Relaxed structures: La on InAlAs2(001)

The contact is strained to fit the semiconductor's face, in one or more orientations, and the learned potential PET-MAD chose the terminations. DFT then relaxed each cell, with the semiconductor's middle held.

A periodic cell with two interfaces (Al16As38In16La30), relaxed in r2SCAN:
100
Lattice="8.3112 0 0 0 8.3112 0 3.3187 2.1273 40.8448" pbc="T T T"
As 2.078 0 0
As 6.233 0 0
As 2.078 4.156 0
As 6.233 4.156 0
In 2.078 2.078 1.603
In 6.233 2.078 1.603
In 2.078 6.233 1.603
In 6.233 6.233 1.603
As 4.156 2.078 3.206
As 8.311 2.078 3.206
As 4.156 6.233 3.206
As 8.311 6.233 3.206
Al 4.156 4.156 4.554
Al 8.311 4.156 4.554
Al 4.156 8.311 4.554
Al 8.311 8.311 4.554
As 2.094 4.083 5.832
As 6.214 4.139 5.935
As 2.082 8.345 5.925
As 6.226 8.377 5.944
In 2.234 6.168 7.376
In 6.208 6.277 7.489
In 1.887 2.113 7.596
In 6.159 2.097 7.65
As 8.422 5.88 8.884
As 3.983 2.233 9.26
As 4.163 6.271 9.259
As 8.173 2.039 9.467
Al 8.848 7.966 10.049
Al 3.229 8.309 10.403
La 6.305 4.323 10.715
La 2.185 4.429 10.777
Al 6.534 1.311 11.556
Al 4.007 2.026 11.852
As 7.309 7.233 11.89
La 1.315 8.932 13.073
As 2.779 6.092 13.415
As 7.304 2.731 13.471
La 5.249 7.926 13.928
La 8.275 5.41 14.099
La 4.447 3.783 14.521
As 3.17 1.214 15.349
As 7.784 8.065 16.054
La 9.021 2.558 16.445
La 2.322 6.834 16.545
La 6.411 5.657 17.198
La 5.277 1.097 17.447
As 3.591 4.172 17.657
La 6.415 3.413 19.24
La 7.998 8.281 19.441
La 2.694 1.72 19.609
La 9.633 4.856 19.741
La 4.46 6.424 19.799
La 5.032 1.151 21.784
La 6.926 5.377 22.191
La 2.052 7.462 22.154
La 9.052 2.479 22.838
La 3.416 4.259 22.986
As 7.449 8.245 23
In 3.295 9.481 24.687
La 5.4 6.892 24.916
La 6.395 2.159 25.088
La 9.283 7.038 25.199
In 9.441 2.174 26.312
La 3.588 4.425 27.053
As 5.659 2.369 28.028
As 9.82 6.443 27.977
As 5.565 6.492 27.96
La 7.709 4.431 28.113
La 3.462 8.643 28.055
La 7.678 8.525 28.494
In 10.388 3.098 29.447
In 9.782 9.142 30.803
La 5.338 6.236 30.929
La 5.197 2.25 30.958
La 9.663 5.965 31
As 7.403 4.239 31.995
As 7.386 8.343 31.979
As 3.385 4.244 32.317
As 3.473 8.265 32.294
Al 7.516 2.145 33.45
Al 7.411 6.256 33.533
Al 3.286 2.137 33.664
Al 3.343 6.227 33.767
As 5.444 2.124 34.911
As 9.506 2.121 34.928
As 9.485 6.282 34.928
As 5.435 6.295 35
In 5.396 4.205 36.547
In 9.552 4.205 36.547
In 5.396 8.361 36.547
In 9.552 8.361 36.547
As 3.319 4.205 38.149
As 7.474 4.205 38.149
As 3.319 8.361 38.149
As 7.474 8.361 38.149
Al 3.319 2.127 39.497
Al 7.474 2.127 39.497
Al 3.319 6.283 39.497
Al 7.474 6.283 39.497
